Relaxed structures from a DFT study of an O vacancy near the interface of amorphous HfO2 on amorphous InGaZn4O7

They can include metastable forms and reference structures, such as a clean host or a free molecule. Learned potentials proposed many of the starting structures, and made any amorphous part.

A periodic cell (Ga22Hf80In22O313Zn88, charge +2), relaxed in HSE06:
525
Lattice="11 11 0 -11 11 0 0 0 26.5684" pbc="T T T"
O -6.611 8.608 0.147
O 4.341 8.618 0.139
O -0.058 7.022 0.381
O -0.05 18.098 0.542
O 2.983 6.444 0.635
O 2.928 17.493 0.69
In 1.494 2.479 0.853
O -4.24 8.963 0.936
O 6.761 8.985 0.905
O -1.291 9.381 0.859
In 1.421 13.418 0.876
O -1.28 20.502 0.863
Zn -3.751 7.09 1.048
Zn -3.647 18.115 1.096
Zn 0.173 21.783 1.069
Zn 0.131 10.656 1.19
O -4.861 5.518 1.321
O -4.822 16.561 1.322
O 1.314 4.448 1.449
Zn 2.905 8.311 1.408
Zn -5.088 12.79 1.438
Zn 5.872 12.751 1.384
Zn -8.135 8.385 1.46
In 8.003 10.521 1.549
O 5.051 10.944 1.532
O -5.837 10.982 1.525
O 1.3 15.407 1.473
O -9.136 9.977 1.552
In -2.989 10.473 1.585
Zn -0.998 7.614 1.937
O -0.129 1.597 2.028
Zn 4.446 6.046 1.988
Zn 4.411 17.049 1.985
O -0.156 12.518 2.093
O 1.654 9.59 2.176
Zn -7.668 11.08 2.193
Zn -0.809 18.924 2.164
O -3.171 12.406 2.304
O 7.833 12.432 2.309
Zn 3.316 11.021 2.391
Zn -5.453 9.154 2.537
Zn 5.563 9.162 2.502
O 2.601 12.803 2.517
O -8.369 12.886 2.507
O -5.582 14.24 2.607
O 5.423 14.187 2.588
Zn -4.088 4.37 2.719
O -2.098 15.123 2.689
Zn -4.07 15.388 2.703
Ga -1.691 2.381 2.771
O -2.103 4.15 2.761
O -2.635 7.207 2.78
Ga -1.708 13.359 2.79
O -2.55 18.251 2.774
O -6.765 7.821 2.903
O 4.229 7.851 2.911
Zn 1.518 5.289 3.134
Zn 1.497 16.179 3.191
O 0.319 6.825 3.323
Ga 0.849 8.58 3.626
O -3.949 9.963 3.593
O 7.072 9.969 3.559
O 3.472 16.429 3.63
Zn 0.985 1.927 3.73
O 3.488 5.485 3.653
In 3.755 14.212 3.725
In -7.263 14.259 3.727
O 0.14 17.52 3.655
Zn 0.977 12.894 3.764
O -0.761 9.415 3.873
O -0.725 20.197 3.916
O -7.001 10.598 4.039
In -1.935 16.713 4.119
In -2 5.786 4.164
O 4.051 10.601 4.159
O 1.718 3.647 4.398
Zn 8.243 8.666 4.374
Zn -5.209 11.248 4.399
Zn 5.872 11.273 4.411
O 1.764 14.552 4.447
O -1.012 1.924 4.512
Zn -2.676 8.828 4.523
Ga 3.671 7.12 4.634
O -1.023 12.985 4.551
O -3.889 15.905 4.63
Ga 3.619 18.068 4.62
O 2.195 19.383 4.618
O -3.926 4.947 4.656
Zn 10.171 10.972 4.728
O 2.206 8.428 4.849
Zn -0.846 11.073 4.801
Ga 0.409 18.971 4.77
O -6 13.108 5.047
O 5.056 13.11 5.048
O 1.322 11.345 5.149
O -9.702 11.37 5.12
Ga -8.267 10.068 5.183
Ga 2.815 10.119 5.355
Zn -4.658 14.409 5.481
Zn 6.38 14.411 5.519
O -2.66 7.275 5.7
O -5.964 7.435 5.742
O 5.097 7.436 5.742
O -2.697 18.226 5.66
O -0.903 5.086 5.827
Zn 1.099 4.776 5.903
Zn 1.067 15.724 5.91
O -0.934 16.011 5.867
O -2.216 10.524 6.042
Zn -1.392 3.138 6.07
Zn -4.53 6.182 6.109
Zn -1.427 14.135 6.138
Zn -4.438 17.171 6.096
O 8.97 10.494 6.154
O 2.397 17.123 6.277
O 2.413 6.155 6.37
O -5.029 10.898 6.424
O 6.101 10.915 6.396
O 0.099 18.961 6.575
Ga 1.19 1.409 6.669
Ga 1.217 12.408 6.682
Zn -5.678 9.034 6.792
Zn 5.52 9.032 6.775
Zn 4.727 12.344 6.779
Zn -6.36 12.353 6.778
O -3.241 13.499 6.772
O 7.817 13.508 6.756
O 0.486 3.072 6.907
O -7.71 9.583 6.91
O 0.496 14.049 6.942
O -5.629 15.531 6.895
O 5.345 15.526 6.916
O 3.48 9.519 6.989
Ga -3.41 11.623 6.96
Ga 7.761 11.591 6.971
In -1.522 17.618 7.326
In -1.656 6.544 7.382
O 2.894 12.108 7.376
Zn -0.761 20.603 7.388
Zn 3.742 5.279 7.532
O -8.157 12.214 7.475
Zn 3.697 16.323 7.514
Zn 2.386 7.73 7.575
Zn 1.979 18.685 7.567
O 0.159 0.344 7.747
Zn -1.282 10.05 7.676
O 0.13 11.378 7.749
O -3.444 5.589 8.009
O -3.367 16.587 7.978
O -4.67 8.388 8.393
O 6.424 8.41 8.413
In -4.397 14.71 8.427
Ga -8.363 10.504 8.498
Ga 2.745 10.499 8.511
O -5.688 13.033 8.482
O 5.254 13.047 8.525
In 6.57 14.692 8.452
O -1.479 8.37 8.574
Zn 0.651 3.931 8.722
O -0.366 5.592 8.721
O 1.542 9.079 8.704
O -2.868 11.174 8.672
Zn 0.646 14.915 8.743
O -0.328 16.587 8.729
O 7.733 11.335 8.776
O -1.567 19.426 8.759
O 1.447 20.125 8.844
O 2.62 4.201 8.921
O 3.665 6.917 8.914
O 2.616 15.166 8.922
O 3.483 17.919 8.869
Zn -7.699 13.403 9.205
Zn 3.37 13.4 9.249
Ga 0.244 0.96 9.481
Zn -6.411 8.384 9.515
Zn 4.734 8.426 9.549
Ga 0.327 11.964 9.494
Zn 5.798 11.573 9.643
In -4.228 17.506 9.625
In -4.301 6.482 9.685
O -6.869 10.267 9.656
O 4.249 10.294 9.656
O -0.297 2.64 9.824
In -3.431 9.393 9.835
In 7.779 9.398 9.821
O 2.123 11.809 9.827
O -0.301 13.605 9.839
O -8.961 11.818 9.898
Zn -5.535 11.769 9.909
O -5.599 15.919 10.043
In 0.014 8.894 10.135
O 5.338 15.918 10.055
In -0.046 19.963 10.327
O -0.706 10.802 10.394
O 10.109 10.902 10.396
Zn -2.715 12.378 10.355
O -3.598 14.14 10.379
O 7.375 14.168 10.415
In 3.366 5.534 10.49
Ga -0.717 5.94 10.475
Zn 8.288 12.407 10.456
In 3.286 16.538 10.475
Ga -0.709 16.94 10.463
O -2.566 6.139 10.873
O -4.975 8.03 10.894
O 6.118 8.002 10.918
O -2.549 17.14 10.88
O 0.554 7.144 11.021
O -4.137 11.063 10.997
O -6.822 13.083 10.981
O 0.553 18.124 11.044
O 6.96 11.005 11.117
O 4.108 13.115 11.075
O -2.115 8.877 11.384
Zn -5.376 14.411 11.382
Zn 5.587 14.38 11.398
O -2.021 19.876 11.507
In -7.773 10.94 11.583
In 3.391 11.009 11.574
Zn -2.557 15.292 11.621
Zn -2.562 4.298 11.656
O -0.558 4.59 11.723
O -0.565 15.57 11.711
Zn -0.212 2.661 11.79
Zn -0.241 13.644 11.8
O -9.485 9.783 11.946
O 1.676 9.829 11.921
O 3.7 17.96 12.046
O 2.349 4.578 12.066
O 3.728 6.93 12.09
O 2.31 15.622 12.099
Zn 2.072 7.985 12.18
Zn -1.498 10.582 12.18
O -1.918 12.558 12.233
Zn 2.027 18.939 12.18
Zn 9.425 10.648 12.259
O 9.102 12.639 12.308
Zn -8.206 13.658 12.406
Zn 2.756 13.69 12.411
Zn -2.7 7.439 12.547
Ga -5.868 7.976 12.643
Ga 5.183 7.962 12.623
O -6.292 9.783 12.594
O 4.757 9.757 12.614
Zn -2.693 18.401 12.556
Zn -4.618 10.805 12.902
O 1.038 1.844 12.971
Zn 6.407 10.796 12.966
O 1.034 12.841 12.963
Zn 0.561 5.457 13.101
Zn 0.539 16.456 13.094
O -5.849 15.028 13.171
O 5.148 15.031 13.19
O -4.45 7.038 13.414
O 6.564 7.027 13.445
O -7.3 11.99 13.404
O 3.73 11.95 13.483
O -2.819 15.084 13.531
O -2.814 4.118 13.568
Zn 3.484 5.12 13.636
Zn -9.997 10.884 13.739
Zn 1.07 10.859 13.678
O -4.47 12.626 13.729
Zn 3.477 16.097 13.659
O 1.404 7.117 13.763
O -0.779 9.953 13.837
O 6.553 12.634 13.794
Ga -2.73 13.254 13.805
O 1.375 18.122 13.791
O -1.453 6.673 13.868
Ga 8.279 13.29 13.882
O -1.442 17.652 13.886
O -0.811 20.984 13.896
Zn -4.507 5.105 13.98
Zn -4.488 16.087 13.985
O -3.811 9.597 14.22
Zn -0.241 8.117 14.335
O 7.184 9.591 14.3
O 2.96 3.215 14.417
O 2.96 14.204 14.41
Zn -0.274 19.129 14.353
O -0.073 4.274 14.636
Zn -6.926 10.289 14.607
Zn 4.089 10.265 14.628
O -0.075 15.254 14.635
O -6.484 8.197 14.674
O 4.527 8.201 14.72
Hf 4.817 13.243 14.695
Hf -6.187 13.259 14.666
O -8.807 9.739 14.878
O 2.193 9.721 14.893
Hf 1.139 2.704 14.989
Hf 1.141 13.688 14.981
O -1.713 12.51 15.136
O 9.308 12.536 15.198
Hf -1.73 5.269 15.346
Hf -2.253 10.332 15.333
O 3.104 5.762 15.447
Hf 2.583 7.718 15.431
Hf 8.742 10.332 15.403
Hf -1.71 16.26 15.365
Hf 2.568 18.723 15.416
Hf -4.49 7.846 15.523
Hf 6.525 7.844 15.542
O 3.094 16.769 15.455
O -3.737 5.902 15.617
O -10.023 11.868 15.599
O 0.968 11.853 15.576
O -3.718 16.892 15.622
O -6.231 11.69 15.974
O 4.774 11.697 16.028
O -5.892 14.769 16.027
O 0.648 7.927 16.15
O -2.54 8.355 16.086
O 5.091 14.778 16.05
O -2.516 19.346 16.127
O -2.811 3.771 16.233
O -2.803 14.758 16.215
O 0.648 18.958 16.161
O -3.466 11.448 16.524
O -0.748 9.988 16.576
O 7.537 11.473 16.564
O -0.743 21.002 16.635
O 1.816 3.325 16.811
O 1.817 14.315 16.805
Hf -9.687 10.282 16.872
Hf 1.303 10.28 16.855
O -5.618 6.582 17.006
O 5.393 6.571 17.012
O -5.146 9.111 16.977
O 5.877 9.107 17.009
Hf 3.382 4.632 17.127
O -1.197 6.032 17.128
Hf 3.371 15.631 17.134
O -1.165 17.029 17.137
O -8.093 8.777 17.173
O 2.904 8.765 17.193
Hf -2.277 13.062 17.19
Hf 8.727 13.084 17.234
Hf -4.415 4.712 17.379
Hf -0.916 8.04 17.442
Hf -4.402 15.706 17.367
Hf -0.889 19.038 17.485
Hf -5.157 11.066 17.646
Hf 5.847 11.075 17.676
O -0.771 14.504 18.045
O -0.762 3.513 18.061
O -9.059 11.712 18.072
O 1.921 11.708 18.06
Hf -6.535 7.923 18.181
Hf 4.487 7.927 18.185
O -0.858 1.038 18.306
O 2.989 6.223 18.318
O -0.867 12.023 18.269
O -3.769 13.829 18.297
O 7.234 13.865 18.336
O 2.971 17.234 18.317
Hf 0.9 2.309 18.514
Hf 0.888 13.31 18.503
O -6.115 15.251 18.488
O 4.871 15.261 18.504
O 0.301 9.394 18.617
O 0.342 20.401 18.643
O -3.336 5.809 18.745
O -3.322 16.788 18.727
O -2.265 8.647 18.897
O -2.24 19.666 18.933
O -6.267 9.875 18.953
O 4.737 9.876 18.966
O -3.53 11.256 18.989
O 7.483 11.288 19.024
O 2.32 3.794 19.207
Hf -1.465 5.093 19.189
O -5.916 12.479 19.199
O 5.078 12.486 19.219
O 2.304 14.803 19.206
Hf -1.464 16.084 19.185
O 0.313 6.856 19.324
O 0.297 17.874 19.339
Hf -1.657 10.591 19.533
Hf 9.35 10.613 19.572
O -5.384 7.418 19.831
O 5.645 7.424 19.835
Hf 1.844 5.67 20.075
Hf -6.816 14.219 20.081
Hf 4.166 14.224 20.092
Hf 1.838 16.682 20.08
Hf -3.357 7.674 20.28
Hf 7.663 7.699 20.313
Hf 1.06 8.75 20.338
Hf -3.816 12.958 20.281
Hf 7.185 12.976 20.329
O -2.366 3.62 20.39
O -2.379 14.61 20.352
Hf 1.055 19.769 20.374
O 0.625 1.988 20.515
O 2.381 10.3 20.515
Hf -6.661 10.961 20.542
O 0.604 12.997 20.502
O 2.747 7.556 20.629
O -8.619 10.315 20.554
Hf 4.338 10.958 20.552
O 2.745 18.58 20.613
O -0.066 4.662 20.713
O -0.076 15.671 20.726
O -2.044 12.095 20.82
O -2.031 6.393 20.917
O 8.964 12.113 20.864
O -2.032 17.389 20.93
O -0.14 10.328 21.018
O -5.106 14.381 21.109
O 5.873 14.404 21.115
O -0.14 21.335 21.055
O 3.576 4.978 21.183
O 3.302 12.649 21.18
O -7.674 12.659 21.173
O 3.572 16.02 21.16
O -2.669 9.492 21.259
O 8.33 9.512 21.296
O -4.86 11.503 21.423
O 6.136 11.505 21.44
Hf -0.988 2.722 21.557
Hf -1.031 13.713 21.558
Hf -6.336 7.384 21.658
Hf 4.691 7.357 21.663
Hf -9.421 11.708 21.84
Hf 1.547 11.687 21.791
O -6.322 9.438 21.898
O 4.694 9.425 21.882
O -0.045 7.971 22.015
O -0.072 18.994 22.068
O -4.323 7.974 22.151
O 6.694 7.979 22.176
O 1.406 5.914 22.284
O 1.393 16.962 22.3
Hf -0.788 5.875 22.443
Hf -0.771 16.881 22.447
O 5.754 5.86 22.644
O -5.311 5.871 22.661
Hf -4.447 10.035 22.724
Hf 6.549 10.032 22.733
O -3.116 13.524 22.678
O 7.806 13.504 22.687
Hf -1.163 9.827 22.779
Hf 9.849 9.864 22.84
O -0.168 1.136 22.944
O 1.646 9.705 22.94
O -0.168 12.181 22.905
O 1.709 3.238 22.96
O -9.342 9.726 22.99
O 1.792 14.357 23.009
Hf -4.456 15.037 22.966
Hf 6.526 15.056 22.973
Hf 2.947 4.647 23.118
Hf 3.028 15.775 23.14
O -0.727 3.927 23.181
O -0.684 14.922 23.185
O 3.568 7.277 23.35
O -2.768 5.463 23.42
Hf 1.537 7.695 23.405
O -2.72 16.466 23.443
O 3.526 18.208 23.356
O -2.735 10.855 23.542
Hf 1.506 18.727 23.454
O 8.244 10.858 23.592
O -6.383 14.465 23.629
O -2.187 8.223 23.719
O 4.61 14.478 23.652
O -8.637 11.997 23.785
O 2.265 12.023 23.769
O -2.186 19.264 23.792
Hf -3.934 7.059 24.073
Hf -3.89 18.056 24.09
O -5.266 11.591 24.248
O 5.691 11.572 24.239
O -0.053 6.699 24.369
Hf 0.554 13.534 24.415
Hf 0.521 2.446 24.487
O -4.965 8.882 24.504
O 5.998 8.859 24.523
O -0.042 17.715 24.464
Hf 7.724 12.506 24.647
O -0.243 9.651 24.657
Hf -3.205 12.477 24.659
O -0.203 20.638 24.708
O 2.484 5.666 24.83
Hf 4.003 12.874 24.84
Zn -1.889 4.12 24.868
Hf 1.8 10.407 24.924
Hf -6.933 12.878 24.866
Zn -1.87 15.124 24.888
O 2.472 16.632 24.92
Hf -9.155 10.432 24.982
O -3.815 14.54 24.972
O 7.152 14.565 24.979
O -1.483 2.075 25.096
O -1.41 13.055 25.105
O -5.43 6.117 25.266
O 5.595 6.107 25.26
O 2.121 8.405 25.255
O 2.161 19.418 25.264
Hf 3.916 7.157 25.435
Hf -7.124 7.157 25.493
Hf -1.16 8.064 25.537
O 2.383 2.912 25.595
O 2.313 13.812 25.633
Hf -1.145 19.078 25.626
O -0.039 4.083 25.709
O 3.622 10.98 25.702
O -0.042 15.112 25.727
O -7.337 11.019 25.76
O -2.835 7.009 25.884
O -2.811 17.993 25.907
O 0.816 0.866 26.05
Hf -5.441 10.175 26.081
Hf 5.517 10.181 26.054
O -3.691 11.353 26.319
O 0.899 11.637 26.269
Zn -5.09 15.394 26.263
Zn 5.856 15.381 26.255
Hf 1.127 5.557 26.354
O 7.192 11.44 26.359
O -5.902 13.604 26.396
O 5.034 13.59 26.367
Hf 1.085 16.601 26.427
